Relaxed surfaces of Cr2C (Pnnm)

Miller indices refer to the conventional cell with roughly a = 4.9 Å, b = 4.4 Å, c = 2.8 Å. A slab's termination, or an adsorbate's site, needn't be the most stable one. Unless it was free, the lattice is the bulk crystal's, which may come from another functional.

A (110) slab (8 C and 16 Cr atoms), relaxed in r2SCAN:
24
Lattice="2.9415 0 0 0 6.5778 0 0 0 26.7625" pbc="T T F"
Cr 1.471 6.106 7.104
Cr 0 2.035 8.257
C 1.471 3.357 8.393
C 0 6.563 8.402
Cr 0 4.594 8.875
Cr 1.471 0.286 9.752
Cr 1.471 2.847 10.446
Cr 0 5.102 11.37
C 1.471 6.403 11.719
C 0 3.122 11.76
Cr 0 1.127 12.079
Cr 1.471 3.402 13.069
Cr 1.471 5.956 13.694
Cr 0 1.654 14.683
C 1.471 2.956 15.044
C 0 6.236 15.003
Cr 0 4.256 15.392
Cr 1.471 6.511 16.316
Cr 1.471 2.494 17.011
Cr 0 4.764 17.888
C 0 2.796 18.361
C 1.471 6.001 18.369
Cr 0 0.746 18.506
Cr 1.471 3.253 19.658

A (100) slab (6 C and 12 Cr atoms, net moment 1.1 μB), relaxed in r2SCAN:
18
Lattice="2.9415 0 0 0 4.5298 0 0 0 27.5919" pbc="T T F"
Cr 1.471 3.356 7.25
C 0 0.033 7.735
Cr 1.471 1.14 8.519
Cr 0 3.433 9.543
C 1.471 2.263 10.221
Cr 0 1.108 10.91
Cr 1.471 3.375 11.91
C 0 4.529 12.601
Cr 1.471 1.148 13.303
Cr 0 3.413 14.289
C 1.471 2.264 14.991
Cr 0 1.11 15.682
Cr 1.471 3.373 16.682
C 0 4.528 17.371
Cr 1.471 1.168 18.049
Cr 0 3.405 19.072
C 1.471 2.298 19.857
Cr 0 1.091 20.342
